Relaxed structures: Fm-3m Pt(110) on I-42d AgGaSe2(101)

7 cells of Pt(110) on 2 of AgGaSe2(101), with [1-11] along [11-1]; the film is strained by +2.5% and −5.0% in the plane and +2.2% along its normal. The learned potential PET-MAD placed the film on the substrate, for up to three pairs of terminations. DFT then relaxed up to 6 Å on each side of the interface, with the rest of the substrate held and the rest of the film rigid, and the same atoms of each slab alone.

The interface (Ag20Ga20Pt63Se40), relaxed in r2SCAN+rVV10:
143
Lattice="-2.9908 6.2408 0 -8.9723 -6.2408 0 0 0 51.2" pbc="T T F"
Se -10.371 -2.275 6.746
Se -4.39 -2.275 6.746
Se -7.354 -4.644 7.566
Se -4.364 1.597 7.566
Ga -9.325 -0.515 7.835
Ga -3.344 -0.515 7.835
Ga -5.98 -2.857 8.42
Ga -2.99 3.384 8.42
Se -7.338 -0.884 9.05
Se -1.356 -0.884 9.05
Ag -8.812 -5.023 9.721
Ag -5.821 1.218 9.721
Se -7.69 2.935 10.44
Se -1.709 2.935 10.44
Ag -8.972 -1.395 11.06
Ag -2.991 -1.395 11.06
Se -10.468 0.619 11.916
Se -4.486 0.619 11.916
Ga -5.981 -3.792 12.41
Ga -2.991 2.449 12.41
Se -7.293 -1.873 13.067
Se -4.302 4.367 13.067
Ga -8.972 -6.196 13.723
Ga -5.981 0.045 13.723
Se -7.477 1.875 14.218
Se -1.495 1.875 14.218
Ag -8.972 -2.359 15.035
Ag -5.981 3.882 15.035
Se -10.652 -0.44 15.692
Se -4.67 -0.44 15.692
Ag -8.972 1.478 16.348
Ag -2.991 1.478 16.348
Se -7.477 -2.756 17.166
Se -4.486 3.485 17.166
Ga -5.982 -0.925 17.66
Ga -2.991 5.315 17.66
Se -7.293 0.993 18.317
Se -1.311 0.993 18.317
Ga -8.972 -3.329 18.973
Ga -5.981 2.912 18.973
Se -10.468 -1.499 19.468
Se -4.486 -1.499 19.468
Ag -8.972 0.508 20.285
Ag -2.991 0.508 20.285
Se -7.661 -3.814 20.942
Se -4.67 2.426 20.942
Ag -5.981 -1.896 21.598
Ag -2.991 4.345 21.598
Se -7.477 0.111 22.415
Se -1.495 0.111 22.415
Ga -8.972 -4.3 22.91
Ga -5.981 1.941 22.91
Se -10.284 -2.381 23.567
Se -4.302 -2.381 23.567
Ga -8.972 -0.463 24.223
Ga -2.991 -0.463 24.223
Se -7.477 -4.873 24.718
Se -4.486 1.368 24.718
Ag -5.981 -2.866 25.535
Ag -2.991 3.374 25.535
Se -7.661 -0.948 26.191
Se -1.679 -0.948 26.191
Ag -5.776 0.776 26.903
Ag -8.798 -5.421 26.959
Se -7.277 2.882 27.492
Se -1.487 2.783 27.706
Ga -9.026 -1.564 28.11
Ga -2.989 -1.418 28.156
Se -4.415 0.327 29.047
Se -10.199 0.355 29.031
Ga -5.73 -3.968 29.297
Ga -3.139 2.345 29.447
Se -7.146 -1.998 29.559
Se -4.215 4.489 29.77
Se -7.305 2.12 31.308
Ag -10.734 -0.06 31.644
Ag -7.487 -3.413 31.711
Ag -2.891 -1.592 31.72
Ag -6.714 -0.598 31.729
Se -2.648 1.602 31.854
Pt -9.558 -4.344 33.142
Pt -5.113 -2.522 33.097
Pt -8.56 1.039 33.115
Pt -8.98 -1.636 33.241
Pt -4.506 0.162 33.213
Pt -4.203 2.846 33.228
Pt -3.766 5.461 33.354
Pt -7.278 -3.516 34.512
Pt -2.892 -1.802 34.607
Pt -6.68 -0.86 34.562
Pt -10.572 0.047 34.587
Pt -6.313 1.792 34.584
Pt -2.044 3.603 34.664
Pt -2.454 0.875 34.783
Pt -5.011 -2.788 35.974
Pt -8.811 -1.874 36.044
Pt -8.391 0.795 35.988
Pt -9.24 -4.559 36.06
Pt -4.566 -0.114 36.08
Pt -4.145 2.568 36.067
Pt -3.683 5.237 36.109
Pt -7.07 -3.764 37.428
Pt -6.648 -1.094 37.439
Pt -10.46 -0.192 37.446
Pt -2.369 0.689 37.503
Pt -6.254 1.594 37.455
Pt -1.946 3.366 37.473
Pt -5.823 4.255 37.457
Pt -9.185 -4.705 38.88
Pt -4.913 -2.922 38.88
Pt -8.758 -2.031 38.88
Pt -4.486 -0.248 38.88
Pt -8.331 0.644 38.88
Pt -4.058 2.427 38.88
Pt -3.631 5.102 38.88
Pt -7.049 -3.814 40.276
Pt -6.622 -1.14 40.276
Pt -10.467 -0.248 40.276
Pt -2.35 0.643 40.276
Pt -6.195 1.535 40.276
Pt -1.922 3.318 40.276
Pt -5.768 4.21 40.276
Pt -9.185 -4.707 41.699
Pt -4.912 -2.924 41.699
Pt -8.758 -2.033 41.699
Pt -4.485 -0.25 41.699
Pt -8.33 0.642 41.699
Pt -4.058 2.425 41.699
Pt -3.631 5.1 41.699
Pt -7.045 -3.817 43.191
Pt -6.618 -1.143 43.191
Pt -10.463 -0.251 43.191
Pt -2.345 0.64 43.191
Pt -6.191 1.532 43.191
Pt -1.918 3.315 43.191
Pt -5.764 4.207 43.191
Pt -9.182 -4.708 44.436
Pt -4.91 -2.925 44.436
Pt -8.755 -2.033 44.436
Pt -4.483 -0.25 44.436
Pt -8.328 0.641 44.436
Pt -4.055 2.425 44.436
Pt -3.628 5.099 44.436

The strained slab of Fm-3m Pt(110) alone (Pt63), relaxed in r2SCAN+rVV10:
63
Lattice="-2.9908 6.2408 0 -8.9723 -6.2408 0 0 0 25.6" pbc="T T F"
Pt -9.396 -4.267 7.281
Pt -5.124 -2.484 7.281
Pt -8.969 -1.592 7.281
Pt -4.697 0.191 7.281
Pt -8.542 1.082 7.281
Pt -4.269 2.865 7.281
Pt -3.842 5.54 7.281
Pt -7.235 -3.435 8.499
Pt -2.962 -1.652 8.499
Pt -6.807 -0.761 8.5
Pt -10.653 0.131 8.499
Pt -2.535 1.022 8.499
Pt -6.38 1.914 8.499
Pt -2.107 3.697 8.499
Pt -9.316 -4.454 10
Pt -5.043 -2.671 10
Pt -8.889 -1.779 10
Pt -4.616 0.004 10
Pt -8.461 0.895 10
Pt -4.189 2.678 10
Pt -3.762 5.353 10
Pt -7.152 -3.623 11.387
Pt -2.879 -1.84 11.387
Pt -6.724 -0.948 11.387
Pt -10.57 -0.057 11.387
Pt -2.452 0.835 11.387
Pt -6.297 1.726 11.387
Pt -2.025 3.509 11.387
Pt -9.273 -4.534 12.805
Pt -5.001 -2.751 12.805
Pt -8.846 -1.859 12.805
Pt -4.573 -0.076 12.805
Pt -8.418 0.815 12.805
Pt -4.146 2.599 12.805
Pt -3.719 5.273 12.805
Pt -7.137 -3.643 14.201
Pt -2.865 -1.86 14.201
Pt -6.71 -0.968 14.201
Pt -10.555 -0.077 14.201
Pt -2.437 0.815 14.201
Pt -6.283 1.706 14.201
Pt -2.01 3.49 14.201
Pt -9.273 -4.536 15.624
Pt -5 -2.753 15.624
Pt -8.845 -1.861 15.624
Pt -4.573 -0.078 15.624
Pt -8.418 0.814 15.624
Pt -4.146 2.597 15.624
Pt -3.718 5.271 15.624
Pt -7.133 -3.646 17.116
Pt -2.861 -1.863 17.116
Pt -6.706 -0.971 17.116
Pt -10.551 -0.08 17.116
Pt -2.433 0.812 17.116
Pt -6.279 1.703 17.116
Pt -2.006 3.486 17.116
Pt -9.27 -4.536 18.362
Pt -4.998 -2.753 18.362
Pt -8.843 -1.862 18.362
Pt -4.57 -0.079 18.362
Pt -8.416 0.813 18.362
Pt -4.143 2.596 18.362
Pt -3.716 5.271 18.362

The interface (Ag20Ga20Pt63Se40), relaxed in r2SCAN+rVV10:
143
Lattice="-2.9908 6.2408 0 -8.9723 -6.2408 0 0 0 51.2" pbc="T T F"
Se -8.079 0.16 6.897
Se -2.098 0.16 6.897
Ag -6.172 -1.287 7.443
Ag -3.182 4.954 7.443
Ag -9.279 -4.776 8.23
Ag -6.289 1.465 8.23
Se -10.332 -2.358 8.723
Se -4.35 -2.357 8.723
Ga -8.891 -0.385 9.058
Ga -2.909 -0.385 9.058
Se -7.261 -4.753 9.832
Se -4.271 1.488 9.832
Ga -5.976 -2.797 10.473
Ga -2.985 3.444 10.473
Se -7.48 -0.981 10.957
Se -1.499 -0.981 10.957
Ag -8.972 -5.225 11.778
Ag -5.981 1.016 11.778
Se -7.661 2.934 12.434
Se -1.679 2.934 12.434
Ag -8.972 -1.388 13.091
Ag -2.991 -1.388 13.091
Se -10.468 0.619 13.908
Se -4.486 0.619 13.908
Ga -5.981 -3.792 14.403
Ga -2.991 2.449 14.403
Se -7.293 -1.873 15.059
Se -4.302 4.367 15.059
Ga -8.972 -6.196 15.716
Ga -5.981 0.045 15.716
Se -7.477 1.875 16.21
Se -1.495 1.875 16.21
Ag -8.972 -2.359 17.028
Ag -5.981 3.882 17.028
Se -10.652 -0.44 17.684
Se -4.67 -0.44 17.684
Ag -8.972 1.478 18.341
Ag -2.991 1.478 18.341
Se -7.477 -2.756 19.158
Se -4.486 3.485 19.158
Ga -5.982 -0.925 19.653
Ga -2.991 5.315 19.653
Se -7.293 0.993 20.309
Se -1.311 0.993 20.309
Ga -8.972 -3.329 20.966
Ga -5.981 2.912 20.966
Se -10.468 -1.499 21.46
Se -4.486 -1.499 21.46
Ag -8.972 0.508 22.278
Ag -2.991 0.508 22.278
Se -7.661 -3.814 22.934
Se -4.67 2.426 22.934
Ag -5.981 -1.896 23.59
Ag -2.991 4.345 23.59
Se -7.477 0.111 24.408
Se -1.495 0.111 24.408
Ga -8.972 -4.3 24.903
Ga -5.981 1.941 24.903
Se -10.284 -2.381 25.559
Se -4.302 -2.381 25.559
Ga -8.972 -0.463 26.215
Ga -2.991 -0.463 26.215
Se -7.477 -4.873 26.71
Se -4.486 1.368 26.71
Ag -6.006 -2.849 27.475
Ag -3.167 3.619 27.557
Se -7.707 -0.975 28.145
Se -2.071 -1.016 28.417
Ag -6.141 1.052 28.631
Ag -8.844 -5.914 28.723
Se -1.334 2.599 29.22
Se -7.591 2.933 29.63
Ga -9.157 -1.707 30.005
Ga -3.558 -1.392 30.675
Se -10.05 0.36 30.789
Se -4.729 0.83 30.83
Se -7.129 -2.151 31.23
Ga -2.645 2.114 31.152
Se -3.568 4.431 31.494
Ga -8.14 1.768 31.753
Pt -5.566 4.278 32.818
Pt -6.008 1.56 32.886
Pt -2.326 0.755 33.149
Pt -1.942 3.537 33.12
Pt -7.029 -3.619 33.15
Pt -6.633 -0.981 33.228
Pt -10.502 -0.025 33.171
Pt -4.69 -2.797 34.251
Pt -8.283 0.822 34.432
Pt -9.231 -4.499 34.451
Pt -8.783 -1.846 34.525
Pt -4.422 -0.152 34.466
Pt -4.044 2.541 34.498
Pt -3.653 5.283 34.559
Pt -7 -3.694 35.86
Pt -6.547 -1.048 35.911
Pt -10.441 -0.106 35.894
Pt -6.156 1.626 35.864
Pt -1.893 3.438 35.943
Pt -5.737 4.297 35.875
Pt -2.333 0.746 35.961
Pt -9.128 -4.636 37.323
Pt -4.86 -2.859 37.279
Pt -8.689 -1.958 37.33
Pt -4.444 -0.187 37.337
Pt -8.284 0.73 37.298
Pt -4.024 2.493 37.325
Pt -3.592 5.169 37.336
Pt -6.994 -3.755 38.742
Pt -6.567 -1.08 38.742
Pt -10.412 -0.189 38.742
Pt -2.294 0.703 38.742
Pt -6.14 1.595 38.742
Pt -1.867 3.378 38.742
Pt -5.712 4.269 38.742
Pt -9.131 -4.647 40.138
Pt -4.858 -2.864 40.138
Pt -8.703 -1.972 40.138
Pt -4.431 -0.189 40.138
Pt -8.276 0.703 40.138
Pt -4.004 2.486 40.138
Pt -3.576 5.16 40.138
Pt -6.994 -3.757 41.561
Pt -6.566 -1.082 41.561
Pt -10.412 -0.19 41.561
Pt -2.294 0.701 41.561
Pt -6.139 1.593 41.561
Pt -1.867 3.376 41.561
Pt -5.712 4.267 41.561
Pt -9.127 -4.65 43.053
Pt -4.854 -2.867 43.053
Pt -8.699 -1.975 43.053
Pt -4.427 -0.192 43.053
Pt -8.272 0.699 43.053
Pt -4 2.483 43.053
Pt -3.572 5.157 43.053
Pt -6.991 -3.757 44.298
Pt -6.564 -1.083 44.298
Pt -10.409 -0.191 44.298
Pt -2.291 0.701 44.298
Pt -6.137 1.592 44.298
Pt -1.864 3.375 44.298
Pt -5.709 4.267 44.298
